Relaxed point defects in Bi4Cu4S9 (Pnma)

Each is one defect in a periodic cell, named by the atoms that it adds and removes. Nearby atoms may have rearranged, and its site needn't be the most stable one. Unless it was free, the lattice is the bulk crystal's, which may come from another functional.

S in place of one Bi atom (Bi47Cu48S109, charge +1), loosely relaxed in r2SCAN:
204
Lattice="0 0 -11.6162 0 -11.7712 0 -31.8959 0 0" pbc="T T T"
S -24.361 -8.833 -11.521
S -24.342 -4.909 -11.51
S -24.359 -0.983 -11.522
Cu -22.171 -8.83 -10.865
Cu -22.163 -0.982 -10.869
Cu -22.158 -4.907 -10.832
Cu -16.47 -8.837 -10.738
S -4.558 -8.827 -10.687
Cu -16.417 -4.905 -10.674
S -4.557 -4.903 -10.687
Cu -16.47 -0.974 -10.732
S -4.558 -0.979 -10.688
S -11.035 -10.79 -10.486
S -11.027 -6.871 -10.479
S -11.028 -2.936 -10.479
S -18.711 -8.787 -10.376
Bi -13.067 -8.838 -10.432
S -18.668 -4.909 -10.361
Bi -13.032 -4.9 -10.417
S -18.71 -1.036 -10.371
Bi -13.069 -0.964 -10.433
Cu -27.561 -10.79 -10.28
S -0.965 -8.828 -10.264
Cu -27.578 -6.867 -10.283
S -0.963 -4.904 -10.263
Cu -27.577 -2.943 -10.283
S -0.965 -0.979 -10.264
Bi -31.012 -10.788 -10.099
S -15.325 -10.792 -10.094
Bi -31.013 -6.866 -10.101
S -15.312 -6.883 -10.102
Bi -31.013 -2.94 -10.101
S -15.31 -2.933 -10.1
Bi -7.011 -8.825 -9.895
Bi -7.011 -4.9 -9.895
Bi -7.011 -0.976 -9.895
Cu -25.712 -8.82 -9.765
Cu -25.723 -4.896 -9.781
Cu -25.71 -0.974 -9.767
S -21.837 -10.79 -9.598
S -28.786 -8.832 -9.64
S -21.799 -6.881 -9.607
S -28.794 -4.904 -9.642
S -21.805 -2.928 -9.597
S -28.786 -0.977 -9.641
Bi -3.441 -10.783 -8.888
Bi -3.442 -6.86 -8.888
Bi -3.443 -2.936 -8.888
S -25.828 -10.783 -8.705
Bi -19.382 -10.798 -8.668
S -9.902 -10.796 -8.68
S -25.843 -6.857 -8.712
S -9.895 -6.873 -8.677
S -25.843 -2.938 -8.713
S -9.895 -2.948 -8.677
Bi -19.367 -6.871 -8.548
Bi -19.375 -2.951 -8.539
S -5.852 -10.79 -7.83
S -12.858 -8.832 -7.766
S -5.853 -6.867 -7.829
S -12.846 -4.905 -7.762
S -5.853 -2.942 -7.828
S -12.857 -0.981 -7.768
Cu -9.762 -8.835 -7.631
Cu -9.759 -4.91 -7.629
Cu -9.763 -0.985 -7.63
Bi -22.99 -8.832 -7.495
Bi -22.978 -4.91 -7.504
Bi -22.99 -0.99 -7.506
Bi -15.076 -6.871 -7.364
Bi -15.077 -2.938 -7.362
S -31.241 -10.79 -7.321
Bi -15.072 -10.795 -7.344
S -31.239 -6.868 -7.321
S -31.238 -2.94 -7.321
Cu -11.631 -10.79 -7.119
S -16.914 -8.824 -7.129
S -2.733 -8.823 -7.068
Cu -11.63 -6.865 -7.122
S -16.919 -4.906 -7.134
S -2.731 -4.9 -7.068
Cu -11.629 -2.943 -7.121
S -16.916 -0.99 -7.126
S -2.733 -0.976 -7.068
Bi -29.024 -8.836 -6.992
Bi -29.035 -4.911 -6.995
Bi -29.027 -0.984 -6.993
S -26.975 -10.793 -6.912
S -26.993 -6.868 -6.922
S -26.995 -2.947 -6.922
S -20.516 -8.845 -6.787
S -20.518 -0.972 -6.784
Cu -0.493 -8.829 -6.737
S -20.539 -4.908 -6.72
Cu -0.49 -4.905 -6.738
Cu -0.493 -0.98 -6.738
Cu -6.212 -8.828 -6.57
Cu -6.212 -4.904 -6.57
Cu -6.213 -0.979 -6.569
S -8.384 -8.83 -5.894
S -8.383 -4.902 -5.89
S -8.384 -0.973 -5.893
S -23.468 -10.796 -5.657
S -23.519 -6.865 -5.703
S -23.526 -2.947 -5.709
Cu -25.66 -10.792 -5.02
Cu -25.693 -6.871 -5.026
Cu -25.696 -2.945 -5.022
Cu -31.399 -10.79 -4.869
S -11.365 -10.791 -4.869
Cu -31.398 -6.867 -4.87
S -11.369 -6.873 -4.874
Cu -31.398 -2.943 -4.87
S -11.369 -2.935 -4.874
S -4.903 -8.827 -4.676
S -4.904 -4.903 -4.676
S -4.904 -0.979 -4.676
Bi -2.865 -10.786 -4.613
Cu -20.347 -8.64 -4.559
Bi -2.865 -6.863 -4.613
Bi -2.865 -2.939 -4.613
Cu -20.346 -1.163 -4.557
S -29.158 -10.797 -4.528
S -14.945 -10.789 -4.463
S -29.158 -6.875 -4.526
S -15.009 -6.91 -4.453
Cu -20.323 -4.9 -4.47
S -29.157 -2.947 -4.526
S -15.012 -2.894 -4.45
Bi -16.763 -8.806 -4.269
S -0.645 -8.829 -4.279
Bi -16.861 -4.899 -4.292
S -0.643 -4.906 -4.28
Bi -16.766 -1.001 -4.262
S -0.645 -0.982 -4.28
Cu -21.864 -10.784 -4.071
Bi -8.895 -10.785 -4.088
Bi -8.893 -6.867 -4.1
Bi -8.895 -2.932 -4.099
Cu -22.133 -6.81 -3.968
Cu -22.133 -2.985 -3.978
S -19.474 -10.788 -3.908
S -19.052 -6.849 -3.853
S -19.045 -2.954 -3.852
S -26.045 -8.83 -3.764
S -26.048 -4.908 -3.763
S -26.045 -0.982 -3.764
Bi -12.465 -8.834 -3.077
Bi -12.443 -4.899 -3.083
Bi -12.466 -0.971 -3.075
S -22.011 -8.776 -2.893
S -6.046 -8.834 -2.879
S -6.046 -4.91 -2.879
S -22.009 -1.027 -2.897
S -6.046 -0.986 -2.879
S -22.019 -4.896 -2.844
Bi -28.465 -8.839 -2.712
Bi -28.469 -4.913 -2.706
Bi -28.465 -0.99 -2.711
S -18.939 -10.772 -2.004
S -3.092 -10.792 -1.955
S -10.071 -8.836 -2.012
S -3.092 -6.868 -1.955
S -10.061 -4.906 -2.01
S -3.092 -2.944 -1.955
S -10.071 -0.975 -2.012
Cu -6.179 -10.796 -1.821
Cu -6.179 -6.872 -1.822
Cu -6.179 -2.948 -1.822
Bi -24.899 -10.796 -1.71
Bi -24.9 -6.861 -1.695
Bi -24.899 -2.961 -1.695
Bi -0.877 -8.832 -1.503
S -16.522 -8.741 -1.513
S -16.6 -4.907 -1.516
Bi -0.877 -4.909 -1.503
S -16.525 -1.067 -1.509
Bi -0.878 -0.985 -1.503
S -30.918 -10.793 -1.333
S -13.255 -10.789 -1.254
Cu -4.312 -8.828 -1.316
S -30.919 -6.87 -1.333
Cu -4.312 -4.904 -1.316
S -30.92 -2.946 -1.333
Cu -4.312 -0.98 -1.316
Bi -18.798 -6.974 -1.16
S -13.153 -6.858 -1.249
S -13.153 -2.947 -1.247
Bi -18.794 -2.829 -1.158
S -20.911 -8.826 -1.147
S -20.822 -4.902 -1.094
S -20.909 -0.996 -1.149
Cu -15.531 -10.786 -0.962
Cu -15.387 -6.829 -0.965
Cu -15.389 -2.978 -0.964
S -27.336 -10.793 -0.906
S -27.347 -6.869 -0.904
S -27.346 -2.948 -0.906
Cu -9.718 -10.79 -0.755
Cu -9.717 -6.869 -0.759
Cu -9.717 -2.94 -0.758
S -7.546 -10.788 -0.075
S -7.547 -6.865 -0.077
S -7.548 -2.94 -0.078

S in place of one Bi atom (Bi47Cu48S109, charge -1, atomic moments summing to 1.6 μB), loosely relaxed in r2SCAN:
204
Lattice="0 0 -11.6162 0 -11.7712 0 -31.8959 0 0" pbc="T T T"
S -24.353 -8.834 -11.533
S -24.345 -4.914 -11.531
S -24.357 -0.999 -11.527
Cu -22.147 -8.821 -10.904
Cu -22.157 -4.912 -10.868
Cu -22.152 -1.058 -10.916
S -4.568 -8.828 -10.68
Cu -16.409 -4.904 -10.675
S -4.568 -4.903 -10.681
S -4.569 -0.979 -10.68
Cu -16.454 -8.85 -10.627
Cu -16.469 -0.972 -10.63
S -11.039 -10.787 -10.482
S -11.02 -6.87 -10.474
S -11.019 -2.936 -10.475
S -18.697 -8.81 -10.363
Bi -13.094 -8.823 -10.372
S -18.662 -4.911 -10.381
S -18.707 -1.026 -10.354
Bi -13.09 -0.969 -10.377
Cu -27.582 -10.791 -10.298
S -0.977 -8.829 -10.271
Cu -27.586 -6.867 -10.296
Bi -13.056 -4.897 -10.347
S -0.976 -4.905 -10.269
Cu -27.586 -2.943 -10.297
S -0.978 -0.98 -10.271
Bi -31.022 -10.789 -10.095
Bi -31.022 -6.867 -10.099
S -15.276 -6.864 -10.063
Bi -31.024 -2.942 -10.098
S -15.278 -2.944 -10.06
S -15.303 -10.796 -10.043
Bi -7.035 -8.823 -9.888
Bi -7.035 -4.898 -9.891
Bi -7.037 -0.975 -9.889
Cu -25.719 -8.824 -9.789
Cu -25.709 -4.898 -9.786
Cu -25.745 -0.977 -9.795
S -28.811 -8.835 -9.653
S -28.816 -4.904 -9.656
S -28.81 -0.978 -9.652
S -21.855 -10.817 -9.645
S -21.802 -6.871 -9.627
S -21.811 -2.97 -9.609
Bi -3.458 -10.783 -8.895
Bi -3.46 -6.86 -8.895
Bi -3.46 -2.936 -8.895
S -25.857 -10.787 -8.734
S -9.885 -10.796 -8.693
S -25.865 -6.86 -8.738
S -9.858 -6.875 -8.693
S -25.865 -2.94 -8.734
S -9.854 -2.947 -8.696
Bi -19.425 -10.806 -8.644
Bi -19.36 -6.875 -8.582
Bi -19.363 -2.964 -8.564
S -5.858 -10.79 -7.826
S -5.86 -6.866 -7.822
S -5.86 -2.941 -7.823
S -12.825 -8.823 -7.74
S -12.802 -4.904 -7.718
S -12.821 -0.987 -7.742
Bi -23.024 -8.825 -7.575
Cu -9.767 -8.837 -7.629
Cu -9.761 -4.911 -7.63
Bi -23.024 -0.987 -7.574
Cu -9.767 -0.984 -7.63
Bi -22.942 -4.908 -7.534
S -31.258 -10.79 -7.324
Bi -15.126 -10.787 -7.255
S -31.258 -6.867 -7.325
Bi -15.09 -6.876 -7.271
S -31.257 -2.941 -7.324
Bi -15.092 -2.921 -7.27
Cu -11.624 -10.791 -7.12
S -16.916 -8.818 -7.081
S -2.745 -8.823 -7.066
Cu -11.595 -6.867 -7.121
S -16.903 -4.902 -7.128
S -2.744 -4.9 -7.066
Cu -11.589 -2.943 -7.123
S -16.919 -0.986 -7.088
S -2.745 -0.977 -7.066
Bi -29.028 -8.839 -6.988
Bi -29.037 -4.915 -6.993
Bi -29.028 -0.989 -6.988
S -26.984 -10.793 -6.927
S -20.585 -8.783 -6.856
S -27.002 -6.87 -6.935
S -27.004 -2.951 -6.933
S -20.582 -1.043 -6.845
Cu -0.504 -8.828 -6.739
S -20.523 -4.917 -6.714
Cu -0.504 -4.905 -6.739
Cu -0.505 -0.98 -6.738
Cu -6.222 -8.829 -6.568
Cu -6.222 -4.903 -6.568
Cu -6.223 -0.978 -6.567
S -8.388 -8.832 -5.89
S -8.387 -4.902 -5.884
S -8.389 -0.971 -5.89
S -23.473 -10.789 -5.709
S -23.535 -6.874 -5.741
S -23.539 -2.948 -5.747
Cu -25.65 -10.79 -5.042
Cu -25.688 -6.867 -5.045
Cu -25.689 -2.946 -5.043
Cu -31.409 -10.79 -4.868
S -11.374 -10.785 -4.867
Cu -31.408 -6.867 -4.868
S -11.358 -6.88 -4.872
Cu -31.408 -2.942 -4.868
S -11.358 -2.92 -4.874
S -4.909 -8.826 -4.674
S -4.908 -4.902 -4.674
S -4.91 -0.978 -4.674
Bi -2.873 -10.784 -4.613
Cu -20.43 -8.619 -4.599
Bi -2.874 -6.861 -4.613
Bi -2.874 -2.936 -4.613
Cu -20.432 -1.181 -4.585
S -29.167 -10.8 -4.543
S -19.557 -10.788 -4.463
S -29.167 -6.881 -4.542
Cu -20.328 -4.901 -4.471
S -29.167 -2.948 -4.54
S -14.924 -10.785 -4.407
S -14.94 -6.82 -4.429
S -14.959 -2.945 -4.424
S -0.653 -8.83 -4.281
S -0.651 -4.906 -4.281
S -0.653 -0.982 -4.281
Bi -16.801 -4.891 -4.225
Cu -21.873 -10.785 -4.084
Bi -8.922 -10.783 -4.087
Bi -16.764 -8.821 -4.067
Bi -8.91 -6.86 -4.084
Bi -8.911 -2.934 -4.083
Bi -16.78 -0.961 -4.073
Cu -22.232 -2.962 -3.958
S -19.065 -6.894 -3.856
Cu -22.233 -6.844 -3.948
S -19.075 -2.909 -3.852
S -26.036 -8.83 -3.781
S -26.047 -4.909 -3.782
S -26.037 -0.983 -3.784
Bi -12.487 -8.824 -3.053
Bi -12.457 -4.895 -3.086
Bi -12.492 -0.966 -3.048
S -22.045 -8.801 -2.887
S -6.044 -8.834 -2.872
S -22.02 -4.903 -2.886
S -6.045 -4.91 -2.873
S -22.071 -1.005 -2.884
S -6.045 -0.986 -2.872
S -18.448 -10.749 -2.742
Bi -28.437 -8.845 -2.717
Bi -28.444 -4.916 -2.71
Bi -28.438 -0.992 -2.715
S -3.093 -10.791 -1.951
S -10.065 -8.832 -2.016
S -3.093 -6.868 -1.952
S -10.028 -4.899 -2.041
S -3.093 -2.943 -1.951
S -10.065 -0.969 -2.016
Cu -6.184 -10.796 -1.821
Cu -6.183 -6.872 -1.82
Cu -6.183 -2.948 -1.82
Bi -24.856 -10.808 -1.703
Bi -24.868 -6.876 -1.709
Bi -24.864 -2.958 -1.709
Bi -0.878 -8.833 -1.505
S -16.59 -4.882 -1.509
Bi -0.88 -4.909 -1.505
Bi -0.879 -0.985 -1.504
S -16.372 -8.649 -1.415
S -16.42 -1.119 -1.413
S -30.923 -10.793 -1.333
Cu -4.316 -8.829 -1.311
S -30.925 -6.87 -1.334
Cu -4.315 -4.905 -1.312
S -30.925 -2.946 -1.334
Cu -4.316 -0.981 -1.311
S -13.232 -10.784 -1.238
S -20.861 -8.914 -1.161
Bi -18.879 -7.067 -1.18
S -13.07 -6.83 -1.234
S -13.089 -2.961 -1.235
Bi -18.904 -2.754 -1.176
S -20.865 -0.9 -1.164
S -20.825 -4.914 -1.118
Cu -15.294 -6.675 -0.957
S -27.322 -10.797 -0.928
Cu -15.529 -10.784 -0.94
S -27.341 -6.873 -0.925
Cu -15.323 -3.054 -0.929
S -27.341 -2.953 -0.927
Cu -9.723 -10.787 -0.756
Cu -9.719 -6.864 -0.762
Cu -9.719 -2.937 -0.762
S -7.549 -10.787 -0.072
S -7.549 -6.866 -0.073
S -7.548 -2.938 -0.073

S in place of one Bi atom (Bi47Cu48S109, charge -3), loosely relaxed in r2SCAN:
204
Lattice="0 0 -11.6162 0 -11.7712 0 -31.8959 0 0" pbc="T T T"
S -24.325 -4.916 -11.555
S -24.342 -8.832 -11.528
S -24.348 -1.003 -11.529
Cu -22.146 -4.91 -10.886
Cu -22.162 -1.076 -10.861
Cu -22.153 -8.773 -10.849
S -4.584 -8.827 -10.682
Cu -16.392 -4.903 -10.662
S -4.587 -4.904 -10.683
S -4.585 -0.98 -10.681
Cu -16.494 -8.917 -10.565
Cu -16.494 -0.891 -10.562
S -11.041 -10.788 -10.49
S -11.03 -6.858 -10.485
S -11.03 -2.946 -10.486
Bi -13.113 -8.814 -10.353
Cu -27.587 -6.868 -10.351
S -18.644 -4.914 -10.368
Cu -27.589 -2.945 -10.355
Bi -13.112 -0.984 -10.358
Cu -27.581 -10.79 -10.339
S -18.722 -8.835 -10.319
S -0.985 -8.829 -10.277
Bi -13.125 -4.898 -10.33
S -0.982 -4.906 -10.275
S -18.722 -0.995 -10.318
S -0.985 -0.981 -10.277
Bi -31.021 -10.79 -10.092
Bi -31.022 -6.867 -10.095
Bi -31.022 -2.941 -10.094
S -15.256 -10.789 -9.996
S -15.268 -6.884 -10.03
S -15.269 -2.924 -10.027
Bi -7.068 -8.82 -9.891
Bi -7.071 -4.896 -9.896
Bi -7.068 -0.972 -9.891
Cu -25.727 -8.825 -9.802
Cu -25.696 -4.901 -9.815
Cu -25.725 -0.978 -9.798
S -28.824 -8.834 -9.668
S -28.831 -4.906 -9.674
S -28.824 -0.977 -9.669
S -21.874 -10.804 -9.593
S -21.802 -6.833 -9.593
S -21.801 -2.994 -9.593
Bi -3.47 -10.783 -8.907
Bi -3.473 -6.861 -8.905
Bi -3.473 -2.936 -8.905
S -25.878 -10.787 -8.755
S -25.889 -6.857 -8.769
S -25.892 -2.947 -8.77
S -9.859 -10.796 -8.719
S -9.835 -6.873 -8.724
S -9.834 -2.946 -8.725
Bi -19.446 -10.808 -8.558
Bi -19.347 -6.873 -8.562
Bi -19.346 -2.963 -8.56
S -5.86 -10.789 -7.828
S -5.866 -6.866 -7.825
S -5.866 -2.941 -7.825
S -12.789 -8.822 -7.734
S -12.773 -4.905 -7.715
S -12.788 -0.988 -7.739
Bi -23.038 -8.827 -7.595
Cu -9.761 -8.835 -7.643
Cu -9.783 -4.909 -7.633
Bi -23.036 -0.99 -7.58
Cu -9.764 -0.986 -7.64
Bi -22.914 -4.905 -7.507
S -31.272 -10.789 -7.331
S -31.27 -6.867 -7.33
S -31.271 -2.941 -7.329
Bi -15.122 -10.788 -7.172
Bi -15.087 -6.874 -7.193
Bi -15.088 -2.917 -7.196
Cu -11.597 -10.791 -7.132
S -16.902 -8.819 -7.067
S -2.753 -8.824 -7.071
Cu -11.574 -6.867 -7.135
S -16.882 -4.9 -7.112
S -2.754 -4.901 -7.07
Cu -11.571 -2.941 -7.135
S -16.902 -0.982 -7.076
S -2.753 -0.977 -7.071
Bi -29.022 -8.842 -6.98
S -27.008 -6.868 -6.95
Bi -29.033 -4.914 -6.988
Bi -29.023 -0.989 -6.98
S -26.979 -10.796 -6.93
S -27.005 -2.954 -6.949
S -20.618 -8.737 -6.839
S -20.61 -1.085 -6.839
Cu -0.511 -8.828 -6.744
S -20.5 -4.906 -6.694
Cu -0.513 -4.905 -6.744
Cu -0.512 -0.98 -6.743
Cu -6.227 -8.828 -6.567
Cu -6.229 -4.903 -6.567
Cu -6.227 -0.978 -6.567
S -8.39 -8.834 -5.897
S -8.395 -4.904 -5.891
S -8.39 -0.972 -5.896
S -23.441 -10.794 -5.724
S -23.538 -6.876 -5.727
S -23.532 -2.942 -5.72
Cu -25.607 -10.792 -5.059
Cu -25.691 -6.867 -5.058
Cu -25.689 -2.945 -5.058
Cu -31.413 -10.79 -4.869
S -11.383 -10.787 -4.878
Cu -31.412 -6.868 -4.869
S -11.359 -6.886 -4.885
Cu -31.414 -2.942 -4.868
S -11.362 -2.917 -4.888
S -4.914 -8.825 -4.677
S -4.915 -4.901 -4.677
S -4.914 -0.978 -4.677
S -29.172 -10.8 -4.566
S -19.533 -10.798 -4.57
Bi -2.878 -10.781 -4.619
Cu -20.445 -8.614 -4.575
S -29.172 -6.884 -4.559
Bi -2.879 -6.858 -4.62
S -29.173 -2.944 -4.56
Bi -2.879 -2.934 -4.62
Cu -20.438 -1.193 -4.576
Cu -20.268 -4.903 -4.466
S -14.89 -10.789 -4.372
S -14.881 -6.782 -4.404
S -14.911 -2.975 -4.399
S -0.662 -8.831 -4.285
S -0.659 -4.907 -4.285
S -0.662 -0.982 -4.285
Bi -16.751 -4.89 -4.158
Cu -21.867 -10.786 -4.095
Bi -8.95 -10.787 -4.089
Bi -8.931 -6.86 -4.079
Bi -8.939 -2.942 -4.08
Bi -16.8 -8.853 -3.974
Bi -16.824 -0.923 -3.974
Cu -22.294 -6.869 -3.891
Cu -22.251 -2.932 -3.9
S -26.027 -8.834 -3.8
S -19.056 -6.931 -3.828
S -26.047 -4.907 -3.804
S -19.056 -2.877 -3.816
S -26.028 -0.978 -3.802
Bi -12.499 -4.897 -3.107
Bi -12.527 -8.82 -3.043
Bi -12.531 -0.974 -3.042
S -6.047 -8.834 -2.872
S -21.964 -4.902 -2.909
S -6.049 -4.911 -2.874
S -6.048 -0.986 -2.873
S -18.392 -10.749 -2.813
S -22.126 -8.822 -2.845
S -22.12 -0.981 -2.84
Bi -28.411 -8.844 -2.714
Bi -28.416 -4.914 -2.706
Bi -28.411 -0.987 -2.716
S -10.023 -4.903 -2.07
S -3.098 -10.791 -1.956
S -10.071 -8.834 -2.029
S -3.097 -6.867 -1.955
S -3.098 -2.943 -1.955
S -10.07 -0.974 -2.031
Cu -6.188 -10.796 -1.822
Cu -6.187 -6.872 -1.822
Cu -6.187 -2.949 -1.822
Bi -24.773 -10.808 -1.72
Bi -24.794 -6.898 -1.744
Bi -24.786 -2.946 -1.745
Bi -0.881 -8.834 -1.501
S -16.558 -4.887 -1.482
Bi -0.882 -4.908 -1.503
Bi -0.88 -0.985 -1.501
S -16.36 -8.663 -1.355
S -16.394 -1.122 -1.357
S -30.929 -10.794 -1.339
Cu -4.321 -8.829 -1.312
S -30.933 -6.87 -1.339
Cu -4.323 -4.905 -1.312
S -30.932 -2.947 -1.338
Cu -4.322 -0.982 -1.311
S -13.226 -10.786 -1.233
Bi -18.904 -7.105 -1.164
S -13.062 -6.814 -1.242
S -13.071 -2.979 -1.242
Bi -18.909 -2.74 -1.155
S -20.89 -8.913 -1.126
S -20.803 -4.917 -1.115
S -20.881 -0.903 -1.121
S -27.285 -10.797 -0.961
S -27.321 -6.876 -0.97
S -27.314 -2.947 -0.973
Cu -15.514 -10.787 -0.86
Cu -15.286 -6.702 -0.883
Cu -15.294 -3.055 -0.882
Cu -9.733 -10.79 -0.762
Cu -9.733 -6.865 -0.772
Cu -9.732 -2.942 -0.771
S -7.557 -10.786 -0.08
S -7.557 -6.866 -0.08
S -7.556 -2.936 -0.081

S in place of one Bi atom (Bi47Cu48S109, charge -2, atomic moments summing to 0.8 μB), loosely relaxed in r2SCAN:
204
Lattice="0 0 -11.6162 0 -11.7712 0 -31.8959 0 0" pbc="T T T"
S -24.343 -8.833 -11.529
S -24.335 -4.913 -11.542
S -24.357 -0.999 -11.521
Cu -22.149 -8.806 -10.869
Cu -22.152 -4.913 -10.879
Cu -22.166 -1.075 -10.869
S -4.575 -8.828 -10.679
Cu -16.412 -4.903 -10.679
S -4.575 -4.904 -10.681
S -4.575 -0.979 -10.68
Cu -16.463 -8.845 -10.59
Cu -16.473 -0.972 -10.612
S -11.044 -10.786 -10.487
S -11.025 -6.868 -10.479
S -11.024 -2.936 -10.481
Bi -13.109 -8.819 -10.366
S -18.661 -4.91 -10.383
Bi -13.102 -0.969 -10.369
Cu -27.583 -10.791 -10.312
S -18.703 -8.813 -10.344
S -0.981 -8.829 -10.272
Cu -27.586 -6.866 -10.314
Bi -13.076 -4.895 -10.344
S -0.979 -4.906 -10.27
Cu -27.588 -2.944 -10.323
S -18.711 -1.014 -10.344
S -0.982 -0.981 -10.272
Bi -31.021 -10.79 -10.093
Bi -31.021 -6.866 -10.096
S -15.262 -6.859 -10.058
Bi -31.023 -2.942 -10.097
S -15.266 -2.946 -10.051
S -15.294 -10.796 -10.04
Bi -7.049 -8.823 -9.889
Bi -7.049 -4.898 -9.891
Bi -7.05 -0.973 -9.889
Cu -25.717 -8.824 -9.793
Cu -25.699 -4.899 -9.797
Cu -25.751 -0.977 -9.798
S -28.818 -8.834 -9.659
S -28.825 -4.903 -9.663
S -28.819 -0.979 -9.659
S -21.868 -10.815 -9.61
S -21.806 -6.852 -9.605
S -21.807 -2.991 -9.592
Bi -3.462 -10.784 -8.898
Bi -3.463 -6.861 -8.897
Bi -3.463 -2.937 -8.898
S -25.874 -6.859 -8.751
S -25.878 -2.943 -8.75
S -25.866 -10.786 -8.743
S -9.876 -10.795 -8.706
S -9.85 -6.874 -8.706
S -9.847 -2.946 -8.71
Bi -19.438 -10.805 -8.61
Bi -19.357 -6.865 -8.575
Bi -19.358 -2.965 -8.566
S -5.858 -10.79 -7.827
S -5.862 -6.867 -7.824
S -5.861 -2.941 -7.824
S -12.81 -8.824 -7.742
S -12.79 -4.904 -7.721
S -12.807 -0.987 -7.742
Bi -23.026 -8.827 -7.583
Cu -9.767 -8.837 -7.635
Cu -9.765 -4.91 -7.634
Bi -23.028 -0.985 -7.58
Cu -9.768 -0.984 -7.635
Bi -22.925 -4.911 -7.525
S -31.263 -10.79 -7.326
S -31.263 -6.867 -7.327
S -31.262 -2.941 -7.326
Bi -15.124 -10.786 -7.243
Bi -15.088 -6.871 -7.242
Bi -15.09 -2.923 -7.24
Cu -11.614 -10.792 -7.127
S -16.91 -8.818 -7.079
S -2.748 -8.824 -7.067
Cu -11.586 -6.867 -7.129
S -16.896 -4.9 -7.127
S -2.747 -4.9 -7.067
Cu -11.581 -2.943 -7.131
S -16.914 -0.985 -7.087
S -2.748 -0.977 -7.068
Bi -29.02 -8.84 -6.982
Bi -29.033 -4.914 -6.988
Bi -29.022 -0.988 -6.982
S -26.977 -10.794 -6.925
S -20.595 -8.758 -6.851
S -27 -6.868 -6.939
S -27.004 -2.954 -6.94
S -20.595 -1.061 -6.847
Cu -0.506 -8.828 -6.74
S -20.513 -4.907 -6.706
Cu -0.506 -4.905 -6.741
Cu -0.507 -0.98 -6.74
Cu -6.226 -8.829 -6.568
Cu -6.225 -4.903 -6.569
Cu -6.226 -0.979 -6.568
S -8.39 -8.831 -5.894
S -8.39 -4.902 -5.887
S -8.391 -0.972 -5.894
S -23.445 -10.791 -5.723
S -23.525 -6.875 -5.728
S -23.539 -2.943 -5.741
Cu -25.613 -10.791 -5.053
Cu -25.681 -6.867 -5.049
Cu -25.689 -2.945 -5.049
Cu -31.41 -10.79 -4.869
S -11.375 -10.785 -4.874
Cu -31.409 -6.867 -4.869
S -11.36 -6.88 -4.88
Cu -31.41 -2.942 -4.869
S -11.361 -2.92 -4.882
S -4.911 -8.826 -4.675
S -4.911 -4.902 -4.676
S -4.912 -0.978 -4.675
S -29.168 -10.799 -4.555
S -19.543 -10.794 -4.557
Bi -2.876 -10.784 -4.614
Cu -20.445 -8.625 -4.587
S -29.168 -6.881 -4.551
Bi -2.876 -6.861 -4.614
Bi -2.877 -2.936 -4.614
Cu -20.444 -1.18 -4.582
Cu -20.308 -4.902 -4.47
S -29.168 -2.946 -4.55
S -14.901 -10.785 -4.41
S -14.904 -6.794 -4.425
S -14.924 -2.968 -4.423
S -0.657 -8.83 -4.282
S -0.655 -4.906 -4.282
S -0.657 -0.982 -4.282
Bi -16.773 -4.892 -4.196
Cu -21.867 -10.786 -4.088
Bi -8.932 -10.784 -4.089
Bi -8.924 -6.859 -4.081
Bi -8.927 -2.936 -4.08
Bi -16.771 -8.838 -4.032
Bi -16.79 -0.947 -4.046
Cu -22.241 -6.863 -3.912
S -19.063 -6.913 -3.853
Cu -22.237 -2.94 -3.942
S -26.028 -8.834 -3.792
S -26.045 -4.908 -3.794
S -19.068 -2.886 -3.847
S -26.03 -0.979 -3.794
Bi -12.501 -8.822 -3.052
Bi -12.479 -4.895 -3.098
Bi -12.506 -0.969 -3.048
S -22.098 -8.821 -2.857
S -6.046 -8.834 -2.872
S -21.998 -4.897 -2.9
S -6.046 -4.91 -2.873
S -22.118 -0.987 -2.859
S -6.046 -0.986 -2.872
S -18.397 -10.76 -2.829
Bi -28.418 -8.844 -2.717
Bi -28.427 -4.915 -2.71
Bi -28.42 -0.988 -2.717
S -10.03 -4.901 -2.052
S -3.095 -10.792 -1.952
S -10.067 -8.833 -2.021
S -3.095 -6.868 -1.952
S -3.095 -2.944 -1.952
S -10.067 -0.972 -2.022
Cu -6.187 -10.795 -1.821
Cu -6.186 -6.871 -1.821
Cu -6.185 -2.948 -1.821
Bi -24.812 -10.807 -1.71
Bi -24.832 -6.886 -1.721
Bi -24.827 -2.946 -1.724
Bi -0.877 -8.834 -1.5
S -16.581 -4.882 -1.506
Bi -0.879 -4.91 -1.501
Bi -0.877 -0.986 -1.499
S -16.383 -8.664 -1.393
S -16.42 -1.117 -1.404
S -30.924 -10.793 -1.336
Cu -4.319 -8.828 -1.31
S -30.927 -6.87 -1.336
Cu -4.319 -4.905 -1.311
S -30.927 -2.946 -1.336
Cu -4.319 -0.981 -1.31
S -13.235 -10.785 -1.244
Bi -18.907 -7.088 -1.184
S -13.071 -6.827 -1.242
S -13.088 -2.964 -1.241
Bi -18.923 -2.733 -1.179
S -20.876 -8.918 -1.136
S -20.818 -4.91 -1.121
S -20.895 -0.907 -1.136
Cu -15.297 -6.691 -0.953
S -27.304 -10.795 -0.94
Cu -15.533 -10.789 -0.925
S -27.33 -6.873 -0.941
Cu -15.321 -3.052 -0.909
S -27.328 -2.948 -0.949
Cu -9.728 -10.789 -0.758
Cu -9.723 -6.865 -0.764
Cu -9.724 -2.94 -0.764
S -7.553 -10.787 -0.075
S -7.551 -6.865 -0.075
S -7.551 -2.937 -0.075
